Relaxed structures: amorphous SiO2/HfO2 with an oxide layer of 50% Al and 50% Ce

Each slab has the added oxide between SiO2 below and HfO2 above. Learned potentials melted, quenched and relaxed it. DFT then relaxed only its middle, for up to 12 steps.

A slab (Al4Ce4Hf24O110Si24), relaxed in r2SCAN:
166
Lattice="10.5 0 0 0 10.5 0 0 0 29" pbc="T T F"
O 4.976 3.59 5.318
O 7.311 4.863 5.37
O 5.118 6.359 5.378
O 6.064 8.851 5.43
O 5.819 0.955 5.519
O 8.697 2.614 5.624
O 8.28 0.032 5.651
O 0.345 1.408 5.697
O 3.318 1.573 5.796
Si 5.746 4.946 5.834
O 3.46 8.271 6.033
Si 4.845 2.131 6.07
O 9.864 5.05 6.127
Si 5.002 7.804 6.108
Si 6.719 10.214 6.055
Si 9.296 1.217 6.2
Si 8.514 4.124 6.182
Si 1.825 1.175 6.374
O 1.703 10.051 6.38
O 1.164 7.209 6.585
Si 2.095 8.552 6.86
Si 0.31 5.913 7.159
O 5.679 4.941 7.467
O 5.481 2.404 7.58
O 1.847 2.175 7.662
O 7.958 3.794 7.678
O 5.318 7.782 7.708
O 6.62 9.999 7.692
O 9.252 0.925 7.83
O 1.253 4.799 7.891
Si 6.4 3.652 8.151
O 9.771 6.56 8.184
O 2.117 8.838 8.458
Si 1.799 3.466 8.641
Si 5.643 9.071 8.641
Si 8.341 10.391 8.676
O 8.858 8.914 8.859
O 3.332 3.949 8.979
O 4.357 10.012 8.959
Si 9.315 7.416 9.471
O 5.886 3.669 9.698
Si 2.911 9.602 9.65
O 7.697 0.7 9.854
O 1.202 2.903 10.026
O 6.389 8.602 9.954
O 2.108 0.416 10.104
O 8.114 6.537 10.108
Si 4.322 3.749 10.285
O 10.439 7.741 10.564
Si 2.176 1.859 10.857
O 3.73 2.315 10.88
O 3.212 8.644 10.894
O 4.151 4.833 11.44
Si 8.132 0.636 11.46
O 9.744 0.827 11.498
O 1.637 6.058 11.642
Si 6.66 8.658 11.582
Si 7.967 5.998 11.678
O 7.96 9.56 11.831
Si 0.315 6.883 11.948
O 7.306 4.606 12.043
O 7.223 1.657 12.224
O 9.493 5.96 12.192
O 5.391 9.383 12.212
O 1.53 1.81 12.335
O 6.948 7.204 12.253
Si 3.885 8.77 12.396
Al 3.125 5.798 12.49
Si 0.09 1.195 12.841
O 4.122 7.251 12.9
O 0.46 7.783 13.257
O 3.103 9.759 13.328
O 0.687 10.489 13.74
O 9.661 2.116 13.762
Ce 7.402 3.204 13.757
O 2.694 5.549 14.187
O 3.239 2.659 14.297
Al 0.215 8.939 14.511
Hf 2.702 0.805 14.584
O 7.932 6.113 14.64
O 5.632 4.552 14.733
Ce 5.894 6.683 14.731
O 7.207 1.382 15.061
O 6.144 8.621 15.227
O 9.287 9.66 15.22
Al 1.515 6.332 15.281
O 10.451 5.587 15.387
O 4.374 0.512 15.521
O 8.532 3.765 15.518
Si 8.914 5.349 15.709
O 1.265 8.103 15.743
Ce 3.735 3.958 15.802
Ce 9.411 1.102 15.928
O 1.325 1.172 16.014
Hf 6.185 10.438 15.982
O 2.392 5.563 16.64
O 8.366 5.764 17.202
O 7.897 0.227 17.404
O 5.383 6.156 17.408
O 5.121 3.371 17.533
O 2.567 3.041 17.683
O 0.021 10.175 17.747
O 10.487 3.005 17.777
O 5.522 0.06 17.877
Hf 1.274 8.445 17.887
O 2.602 10.061 17.91
Hf 6.721 4.671 18.048
O 0.362 6.561 17.974
Hf 1.488 1.294 18.142
O 7.571 2.812 18.061
Hf 1.331 4.701 18.163
Al 6.848 1.231 18.591
O 2.923 7.795 18.756
O 8.251 8.217 19.12
Hf 4.391 6.597 19.2
Hf 4.159 10.083 19.249
Hf 4.054 3.111 19.276
O 2.972 4.937 19.328
Hf 9.29 6.551 19.265
Hf 9.2 9.947 19.298
Hf 9.201 2.989 19.381
O 3.005 1.367 19.532
O 8.136 4.865 19.534
O 5.517 4.786 19.729
O 0.254 8.455 19.721
O 8.174 1.15 19.781
O 0.219 1.369 19.759
O 5.503 1.508 19.771
O 0.145 4.731 19.797
O 5.279 8.363 19.763
O 4.299 3.09 21.411
O 9.55 3.086 21.41
O 4.301 6.583 21.406
O 9.548 6.588 21.406
O 4.298 10.1 21.403
O 9.547 10.098 21.402
O 1.574 3.088 21.61
O 6.824 3.085 21.6
O 1.571 6.585 21.603
O 6.822 6.581 21.607
O 1.572 10.09 21.6
O 6.821 10.085 21.603
Hf 0.455 1.338 21.895
Hf 5.705 1.336 21.892
Hf 0.458 4.835 21.898
Hf 5.706 4.832 21.897
Hf 0.459 8.338 21.89
Hf 5.711 8.334 21.893
Hf 3.042 3.087 22.997
Hf 8.289 3.083 22.992
Hf 3.044 6.585 22.989
Hf 8.294 6.582 22.991
Hf 3.043 10.09 22.987
Hf 8.294 10.087 22.989
O 1.89 1.335 23.421
O 4.332 1.338 23.365
O 7.138 1.336 23.418
O 9.581 1.335 23.367
O 1.893 4.839 23.424
O 4.334 4.837 23.369
O 7.141 4.831 23.422
O 9.581 4.837 23.366
O 1.897 8.338 23.412
O 4.335 8.339 23.359
O 7.147 8.333 23.418
O 9.586 8.339 23.359

A slab (Al4Ce4Hf24O110Si24), relaxed in r2SCAN:
166
Lattice="10.5 0 0 0 10.5 0 0 0 30" pbc="T T F"
O 4.485 0.013 5.248
O 4.401 7.62 5.311
O 4.502 2.638 5.794
Si 3.951 9.093 5.847
O 2.312 8.982 5.888
O 3.802 5.15 5.99
Si 5.057 1.201 6.245
O 6.688 1.162 6.41
O 2.048 3.235 6.622
Si 3.596 3.694 6.638
Si 4.222 6.594 6.591
O 0.42 6.954 7.025
Si 1.615 8.083 7.097
O 10.227 4.294 7.247
O 8.996 0.065 7.297
O 5.656 6.439 7.334
O 4.698 9.013 7.311
O 8.428 6.353 7.523
O 2.917 7.122 7.506
Si 7.608 0.792 7.726
Si 0.862 3.185 7.722
O 4.47 0.941 7.762
Si 9.959 5.845 7.764
O 0.477 1.61 7.905
O 0.916 9.347 7.898
Si 10.395 0.1 8.159
O 4.059 3.789 8.186
Si 6.963 6.134 8.226
O 6.933 4.547 8.516
Si 5.059 10.08 8.458
O 8.03 2.126 8.597
O 6.671 10.283 8.625
O 1.39 3.783 9.149
Si 7.155 3.225 9.44
O 10.28 5.874 9.383
O 6.819 7.162 9.491
O 5.724 2.553 9.716
Si 4.257 3.238 9.711
O 4.154 9.765 9.684
O 10.118 10.191 9.727
Si 0.853 4.877 10.231
O 3.379 2.035 10.413
O 4.167 4.567 10.628
Ce 0.402 8.373 10.608
O 7.777 3.567 10.879
O 1.801 6.001 10.87
Si 6.381 7.576 11.027
O 4.69 7.825 11.232
O 2.292 8.937 11.236
Si 3.867 9.237 11.154
O 0.227 3.906 11.36
O 7.028 8.955 11.522
O 6.544 6.226 11.86
Si 3.55 1.517 11.961
O 4.375 0.009 12.083
Ce 3.631 5.729 12.301
O 10.104 7.463 12.289
Si 7.457 3.149 12.447
O 2.109 1.01 12.487
O 7.128 1.576 12.569
O 4.117 2.701 12.859
Si 10.405 3.762 12.942
O 8.859 3.531 13.184
O 6.418 4.185 13.205
O 2.744 7.091 13.486
Ce 6.6 10.078 13.46
O 0.357 5.205 13.562
Al 6.773 6.071 13.604
Si 10.028 6.601 13.649
O 0.712 2.681 13.779
O 6.053 7.824 13.813
Si 1.487 1.273 13.956
O 8.481 6.444 14.123
O 0.515 10.493 14.219
O 8.606 9.205 14.411
O 3.213 4.831 14.598
O 5.55 1.247 14.763
Ce 4.974 3.276 14.877
O 0.268 7.223 14.979
Si 9.633 10.307 15.046
O 2.541 1.443 15.149
O 8.977 1.253 15.169
O 5.842 5.836 15.171
Hf 2.265 6.347 15.352
Al 5.602 7.723 15.531
O 5.843 9.474 15.63
O 7.106 3.537 15.734
Hf 8.914 7.654 16.048
O 3.703 7.705 16.102
Al 5.487 0.504 16.422
O 9.867 9.512 16.459
Hf 8.492 2.425 16.703
O 8.957 5.634 16.656
O 7.003 7.383 16.764
Al 2.835 1.327 16.863
O 4.533 1.99 17.019
Hf 6.808 5.181 16.98
O 3.771 10.231 17.098
O 7.019 1.047 17.176
O 1.625 5.911 17.281
O 10.321 3.398 17.436
O 4.935 4.656 17.426
Si 3.26 8.718 17.376
O 1.263 0.916 17.738
O 2.394 2.957 17.696
O 1.717 8.7 17.822
O 9.351 1.019 18.14
O 9.475 7.627 18.056
Si 0.921 2.488 18.24
O 7.551 3.535 18.174
Hf 10.297 5.585 18.173
O 6.494 9.332 18.532
Hf 0.057 9.845 18.483
O 4.03 8.033 18.647
Hf 4.236 3.293 18.701
O 7.012 5.829 18.976
Hf 7.544 0.58 19.057
Hf 7.588 7.743 19.118
Hf 2.622 6.586 19.418
O 5.61 0.878 19.718
O 3.063 4.686 19.713
O 0.79 2.758 19.833
O 9.384 4.785 19.821
O 0.711 6.609 19.77
O 8.759 9.489 19.757
Hf 5.023 9.426 20.026
Hf 7.434 4.074 20.057
O 5.632 3.35 20.153
O 8.272 2.08 20.306
O 3.423 2.157 20.369
O 0.493 10.49 20.382
O 6.191 7.921 20.662
O 3.278 9.939 20.713
O 8.675 7.149 20.873
O 3.107 7.155 21.193
Hf 10.089 1.829 21.255
Hf 2.44 3.538 21.473
Hf 5.064 1.79 21.603
Hf 9.887 5.467 21.712
Hf 9.683 8.873 21.724
O 5.987 5.428 21.854
O 5.881 10.284 21.86
O 1.337 5.154 22.005
Hf 2.24 0.063 22.24
O 9.43 3.488 22.286
Hf 7.102 7.106 22.322
O 9.389 0.32 22.383
O 1.488 1.991 22.412
O 4.122 3.615 22.514
O 0.955 9.118 22.544
O 6.91 2.195 22.578
O 10.368 7.029 22.792
Hf 1.959 7.187 22.795
O 8.045 8.785 22.939
O 8.166 5.528 23.028
O 3.956 0.805 23.064
Hf 7.678 0.444 23.498
Hf 4.764 5.328 23.537
O 3.076 8.919 23.496
Hf 4.996 9.37 23.477
O 5.562 7.399 23.648
Hf 7.802 3.571 23.713
O 3.01 6.059 24.04
O 6.148 4.329 24.511
O 8.401 1.915 24.617
O 6.236 10.252 24.668

A slab (Al4Ce4Hf24O110Si24), relaxed in r2SCAN:
166
Lattice="10.5 0 0 0 10.5 0 0 0 29" pbc="T T F"
O 0.985 2.749 5.351
O 1.237 5.369 5.478
O 4.037 5.784 5.549
O 2.121 0.061 5.726
O 10.129 0.573 5.726
O 2.299 7.861 5.703
O 9.185 4.072 5.934
Si 0.334 4.105 6.049
O 6.572 4.59 6.037
Si 2.515 6.272 6.026
O 8.583 8.67 6.031
Si 1.067 1.28 6.061
O 7.373 2.01 6.113
O 6.233 7.219 6.097
Si 5.492 5.781 6.363
Si 7.741 3.559 6.565
Si 1.964 9.177 6.6
Si 9.562 9.841 6.639
O 6.373 9.893 6.57
Si 7.108 8.425 6.73
Si 7.122 0.737 7.129
O 0.416 9.106 7.151
O 1.441 1.63 7.63
O 0.587 4.054 7.649
O 2.531 6.176 7.644
O 8.574 0.166 7.656
O 5.068 5.57 7.924
O 2.905 9.26 7.927
O 7.752 3.458 8.221
O 3.155 3.699 8.194
O 7.347 8.009 8.289
O 6.284 1.317 8.385
Si 1.657 3.068 8.366
Si 3.575 5.255 8.478
Si 7.064 2.43 9.296
Si 2.834 9.325 9.518
Si 7.878 8.26 9.785
O 9.306 8.994 9.833
O 1.276 9.592 9.751
O 1.241 2.853 9.888
O 8.231 1.615 10.085
O 3.487 5.428 10.092
O 3.386 7.934 10.1
O 0.462 7.046 10.347
O 6.091 3.086 10.445
O 8.039 6.786 10.448
O 3.674 10.424 10.362
Si 0.22 8.678 10.544
O 6.897 9.164 10.734
Si 3.461 6.689 11.11
Si 0.812 3.092 11.422
Si 8.773 1.767 11.593
O 9.678 3.123 11.648
O 1.154 4.64 11.733
Si 0.679 6.181 11.708
Si 4.021 0.015 11.95
O 4.864 1.373 12.011
Si 5.897 2.587 11.998
Si 8.147 6.448 12.023
O 0.46 9.081 12.063
O 2.155 6.798 12.173
O 4.602 6.806 12.212
O 9.57 0.634 12.34
O 1.442 1.922 12.306
O 7.492 5.036 12.371
Si 6.685 9.053 12.352
O 7.431 2.16 12.474
O 9.738 6.253 12.48
O 5.049 9.329 12.519
Al 0.852 0.232 12.65
O 7.308 7.611 12.797
O 2.736 10.225 12.912
O 5.501 3.467 13.3
O 7.328 10.079 13.392
Ce 3.683 7.788 13.956
Ce 7.962 3.951 14.091
O 9.756 8.118 14.313
O 0.573 0.3 14.463
O 3.889 5.662 14.619
O 4.193 1.271 14.765
Ce 8.913 9.957 14.839
Al 5.136 2.694 14.864
O 1.663 6.92 15.026
O 7.005 5.304 15.345
Ce 2.381 0.803 15.45
O 6.772 2.517 15.485
Si 0.168 7.467 15.461
Al 2.503 5.449 15.669
O 4.929 7.685 15.655
O 9.104 3.246 15.85
O 1.54 4.033 15.851
O 9.992 6.078 16.023
O 4.371 3.666 16.122
O 3.082 9.398 16.075
Hf 5.283 5.668 16.164
O 7.881 8.996 16.351
O 0.26 8.677 16.53
Hf 10.389 4.37 16.824
O 3.32 5.938 17.228
Hf 7.532 2.805 17.374
O 8.777 1.269 17.543
Hf 3.949 8.371 17.561
O 2.527 1.771 17.669
O 5.791 6.908 17.814
O 5.708 1.727 17.85
O 5.958 4.305 18.019
O 5.672 9.437 17.956
Hf 4.15 3.024 18.094
Hf 7.365 8.301 18.072
O 2.069 7.79 18.226
O 8.701 4.337 18.257
O 9.284 7.507 18.285
Al 0.4 8.353 18.282
O 0.684 4.957 18.627
O 0.421 9.964 18.995
O 3.594 9.87 19.058
Hf 5.716 0.399 19.337
Hf 2.293 6.055 19.263
Hf 2.132 0.683 19.362
Hf 9.215 0.704 19.375
O 3.765 4.516 19.429
Hf 5.544 5.707 19.446
Hf 9.351 5.878 19.423
O 7.676 9.763 19.426
O 7.46 1.845 19.832
O 7.415 6.685 19.819
O 4.08 7.085 19.82
O 0.413 1.84 19.89
O 4.018 1.797 19.86
O 0.506 7.086 19.953
O 2.218 0.616 21.51
O 5.727 0.62 21.507
O 9.228 0.619 21.503
O 2.216 5.868 21.511
O 5.725 5.873 21.507
O 9.223 5.872 21.514
O 2.221 3.14 21.709
O 5.723 3.144 21.7
O 9.222 3.147 21.701
O 2.231 8.393 21.706
O 5.73 8.396 21.698
O 9.233 8.394 21.706
Hf 0.469 2.026 21.992
Hf 3.973 2.029 21.995
Hf 7.475 2.028 21.988
Hf 0.479 7.277 22
Hf 3.979 7.279 21.993
Hf 7.479 7.279 21.994
Hf 2.221 4.612 23.095
Hf 5.724 4.613 23.089
Hf 9.222 4.612 23.095
Hf 2.231 9.862 23.095
Hf 5.732 9.861 23.09
Hf 9.232 9.865 23.09
O 0.474 0.651 23.464
O 3.976 0.653 23.463
O 7.484 0.653 23.458
O 0.468 3.46 23.521
O 3.975 3.464 23.52
O 7.471 3.462 23.517
O 0.473 5.901 23.471
O 3.972 5.903 23.461
O 7.471 5.905 23.467
O 0.484 8.709 23.527
O 3.986 8.712 23.521
O 7.479 8.712 23.519

A slab (Al4Ce4Hf24O110Si24), relaxed in r2SCAN:
166
Lattice="10.5 0 0 0 10.5 0 0 0 29" pbc="T T F"
O 5.09 1.649 5.278
O 2.459 2.173 5.294
O 3.092 10.142 5.261
O 7.808 2.2 5.543
O 2.63 7.328 5.568
Si 3.602 1.123 5.764
O 6.095 4.151 5.805
O 10.441 2.784 5.858
O 9.418 0.23 6.022
Si 6.279 2.517 5.995
O 2.141 4.635 5.952
O 0.182 6.115 6.014
Si 3.26 8.761 6.111
Si 1.507 3.139 6.191
Si 9.194 1.832 6.32
Si 1.749 6.162 6.344
O 4.846 8.746 6.335
O 8.343 5.433 6.451
O 9.32 8.074 6.578
Si 6.777 5.261 6.795
O 6.265 6.781 6.75
Si 9.443 6.507 6.95
O 7.219 9.412 6.873
Si 8.832 9.543 6.974
Si 6.088 8.315 7.241
O 3.617 1.126 7.394
O 6.202 2.205 7.594
O 2.619 8.9 7.589
O 1.699 2.822 7.785
O 8.988 1.961 7.945
O 1.749 6.509 7.951
O 6.53 4.688 8.295
Si 3.077 2.262 8.422
O 4.138 3.494 8.522
O 9.324 9.931 8.473
O 9.465 6.393 8.581
Si 5.746 3.326 8.672
Si 2.61 7.685 8.663
O 5.972 8.357 8.873
O 3.969 6.852 8.977
Si 8.609 0.773 9.055
O 7.061 0.49 9.541
O 3.007 1.556 9.887
Si 5.035 7.604 9.962
O 2.183 8.293 10.079
O 6.171 2.974 10.212
Si 9.668 6.685 10.174
O 9.349 0.983 10.456
O 10.277 8.165 10.534
O 0.847 2.802 10.643
O 8.809 3.598 10.799
O 0.138 5.474 10.817
O 8.252 6.622 10.842
O 4.629 8.986 10.798
O 5.528 6.478 10.924
O 1.307 0.06 11.124
Ce 5.56 0.288 11.082
Si 1.865 1.609 11.098
Si 1.106 8.914 11.116
Si 10.341 3.919 11.282
Si 7.315 3.34 11.371
Al 6.952 6.239 11.842
Si 8.72 0.803 11.916
O 7.393 1.815 12.069
O 8.216 9.783 12.216
O 6.851 4.538 12.291
O 2.657 2.088 12.421
O 1.262 8.457 12.66
O 9.873 1.276 12.866
O 0.071 3.844 12.893
O 6.758 7.549 13.068
O 5.913 10.081 13.06
Si 7.195 9.108 13.341
O 8.858 6.067 13.719
Al 3.027 3.042 13.882
Ce 0.267 5.762 14.114
O 4.725 3.08 14.212
Al 1.306 9.032 14.3
Hf 0.042 1.867 14.57
O 2.382 4.58 14.664
O 7.888 8.925 14.806
O 0.276 10.361 14.938
O 2.852 9.243 14.993
O 2.021 2.14 15.061
O 7.062 4.086 15.233
Ce 7.146 6.615 15.209
O 0.359 7.795 15.204
Si 5.681 3.195 15.488
O 0.042 3.91 15.513
O 5.119 6.523 15.715
O 9.033 1.873 15.796
O 6.228 1.699 15.861
Al 1.698 3.547 16.151
O 8.944 5.824 16.288
O 5.32 9.698 16.305
Hf 8.697 3.717 16.419
Ce 9.687 9.215 16.494
Si 6.307 0.359 16.739
O 4.927 3.859 16.79
Hf 3.408 9.326 16.799
Hf 4.019 5.68 17.106
O 7.835 10.393 17.12
O 2.281 4.663 17.403
O 1.272 9.493 17.424
O 1.042 2.464 17.526
O 7.291 7.435 17.588
O 2.968 7.464 17.581
O 3.265 0.619 17.869
O 7.477 4.289 17.881
O 6.04 0.843 18.3
Hf 8.735 6.108 18.308
O 9.982 4.492 18.447
O 10.136 7.571 18.366
O 9.838 0.381 18.616
Hf 1.276 0.781 18.636
O 5.039 5.865 18.806
Hf 1.497 7.809 19.023
Hf 7.961 0.584 19.133
Hf 1.268 4.074 19.099
O 4.763 9.142 19.093
Hf 6.104 7.737 19.247
Hf 6.092 4.015 19.29
Hf 4.406 0.713 19.503
O 4.717 2.658 19.558
O 1.948 5.931 19.711
O 2.062 2.302 19.808
O 7.531 2.444 19.801
O 7.408 5.977 19.832
O 7.462 9.281 19.796
O 2.125 9.56 19.795
O 0.855 0.67 21.388
O 6.104 0.665 21.4
O 0.85 4.165 21.388
O 6.1 4.16 21.402
O 0.852 7.667 21.39
O 6.101 7.656 21.401
O 3.384 0.664 21.584
O 8.633 0.662 21.593
O 3.38 4.169 21.586
O 8.627 4.16 21.601
O 3.382 7.667 21.586
O 8.63 7.662 21.596
Hf 2.266 2.416 21.867
Hf 7.516 2.41 21.888
Hf 2.265 5.917 21.869
Hf 7.515 5.911 21.888
Hf 2.267 9.417 21.87
Hf 7.519 9.412 21.884
Hf 4.85 0.663 22.98
Hf 10.108 0.663 22.979
Hf 4.849 4.164 22.982
Hf 10.107 4.161 22.98
Hf 4.849 7.663 22.982
Hf 10.106 7.663 22.98
O 0.903 2.416 23.345
O 0.902 5.914 23.346
O 0.901 9.418 23.345
O 3.703 2.415 23.396
O 6.146 2.41 23.36
O 8.96 2.41 23.413
O 3.703 5.917 23.401
O 6.146 5.908 23.36
O 8.961 5.914 23.41
O 3.702 9.415 23.404
O 6.145 9.412 23.351
O 8.959 9.414 23.41

A slab (Al4Ce4Hf24O110Si24), relaxed in r2SCAN:
166
Lattice="10.5 0 0 0 10.5 0 0 0 29" pbc="T T F"
O 4.387 8.602 5.186
O 2.157 7.042 5.326
O 7.006 9.18 5.351
O 1.742 9.541 5.404
O 4.971 0.527 5.596
O 9.665 8.575 5.613
Si 2.89 8.423 5.761
Si 5.517 9.542 5.902
O 5.868 2.868 6.04
O 10.315 5.756 6.005
O 10.125 0.453 6.133
O 2.182 4.626 6.065
O 7.888 6.806 6.109
O 8.047 4.34 6.21
Si 8.16 8.385 6.184
Si 0.329 9.527 6.223
O 3.144 2.26 6.349
Si 1.388 6 6.303
Si 4.702 1.822 6.507
O 0.4 2.81 6.524
Si 8.85 5.644 6.674
Si 1.938 3.24 6.828
Si 7.188 3.207 6.932
Si 9.874 1.693 7.105
O 8.286 2.009 7.088
O 3.113 8.473 7.378
O 5.635 9.435 7.516
O 1.496 6.551 7.835
O 8.072 8.752 7.779
O 0.643 9.047 7.761
O 4.987 1.571 8.1
O 8.966 5.626 8.298
Si 1.843 8.073 8.302
O 1.97 3.516 8.413
O 6.578 3.609 8.402
O 10.328 1.296 8.59
Si 6.776 9.222 8.643
Si 5.479 2.7 9.185
O 7.32 0.053 9.386
Si 2.575 2.979 9.804
O 4.142 3.367 9.782
O 2.39 7.918 9.785
O 6.058 8.31 9.785
O 2.126 1.393 9.915
Si 9.202 6.015 9.892
Si 0.518 1.022 10.022
O 10.029 7.428 10.214
O 6.222 2.144 10.487
O 10.033 4.772 10.481
O 0.263 10.005 10.551
O 7.806 6.118 10.727
Si 6.978 0.782 10.787
O 10.383 2.145 10.992
O 1.884 3.787 11.012
Si 2.772 7.628 11.312
Si 10.474 8.587 11.317
Si 5.622 8.714 11.299
Si 0.3 3.671 11.364
O 5.971 10.259 11.587
O 4.059 8.556 11.654
O 8.175 0.952 11.814
O 3.19 6.194 11.924
O 1.42 8.153 12.063
O 5.741 5.453 12.236
Si 7.12 6.321 12.201
O 6.579 7.9 12.321
O 9.427 8.677 12.535
O 0.026 3.849 12.922
Si 4.263 5.4 12.931
O 3.813 3.92 13.261
O 3.647 1.071 13.354
O 8.129 6.119 13.421
Ce 7.89 10.212 13.53
Al 3.285 2.58 14.166
O 9.755 0.947 14.251
O 6.093 0.349 14.419
O 4.267 6.216 14.351
O 1.014 6.504 14.451
Si 4.494 0.496 14.625
Hf 10.434 2.802 14.556
Ce 9.646 7.211 14.598
Ce 2.592 7.978 14.694
O 1.823 2.8 15.137
O 0.824 9.067 15.209
O 3.858 9.616 15.163
O 8.752 9.26 15.277
O 4.165 1.818 15.618
O 9.222 3.833 15.564
Al 10.171 10.325 15.599
O 6.446 4.69 16.176
Hf 4.876 5.808 16.334
O 5.954 7.407 16.352
Al 8.139 4.839 16.475
O 8.988 6.444 16.631
O 3.054 7.025 16.588
O 10.427 1.066 16.824
Ce 2.762 2.276 17.473
O 3.825 4.16 17.646
O 8.398 3.954 18.003
O 0.865 3.332 18.129
O 7.998 8.963 18.136
Hf 9.591 2.243 18.248
O 0.875 6.234 18.192
Hf 6.183 7.913 18.223
O 0.821 8.696 18.181
O 4.353 8.99 18.236
O 7.687 1.42 18.377
O 4.634 1.548 18.426
O 4.832 6.334 18.54
Hf 9.579 7.35 18.472
Hf 2.561 7.464 18.465
O 7.538 6.494 18.889
Al 6.19 2.04 19.028
O 2.38 0.661 19.11
O 9.795 0.742 19.617
Hf 4.195 4.709 19.602
Hf 0.936 4.759 19.615
Hf 0.871 9.977 19.707
Hf 7.911 10.195 19.712
Hf 4.295 10.302 19.677
Hf 8.066 4.822 19.758
O 6.14 3.637 19.905
O 2.654 5.991 19.891
O 9.73 5.953 19.963
O 9.653 3.41 20.145
O 2.667 3.457 20.108
O 6.136 0.752 20.216
O 9.601 8.712 20.168
O 2.628 8.793 20.174
O 6.188 8.779 20.151
O 0.894 4.63 21.803
O 4.394 4.631 21.804
O 7.896 4.627 21.803
O 0.902 9.881 21.799
O 4.401 9.876 21.799
O 7.896 9.879 21.802
O 0.895 2.105 21.997
O 4.398 2.102 21.99
O 7.893 2.102 21.994
O 7.899 7.349 21.991
O 0.892 7.353 21.998
O 4.395 7.351 22
Hf 2.646 3.22 22.283
Hf 6.144 3.222 22.285
Hf 9.644 3.22 22.285
Hf 2.645 8.467 22.282
Hf 6.148 8.467 22.284
Hf 9.645 8.469 22.282
Hf 0.897 0.632 23.383
Hf 4.398 0.632 23.381
Hf 7.894 0.634 23.386
Hf 0.89 5.882 23.388
Hf 4.392 5.881 23.39
Hf 7.896 5.883 23.387
O 2.649 1.778 23.806
O 6.143 1.783 23.813
O 9.643 1.782 23.812
O 2.643 4.586 23.759
O 6.142 4.589 23.76
O 9.643 4.59 23.758
O 2.639 7.028 23.812
O 6.148 7.031 23.811
O 9.641 7.034 23.818
O 2.65 9.836 23.754
O 6.149 9.839 23.756
O 9.649 9.842 23.751
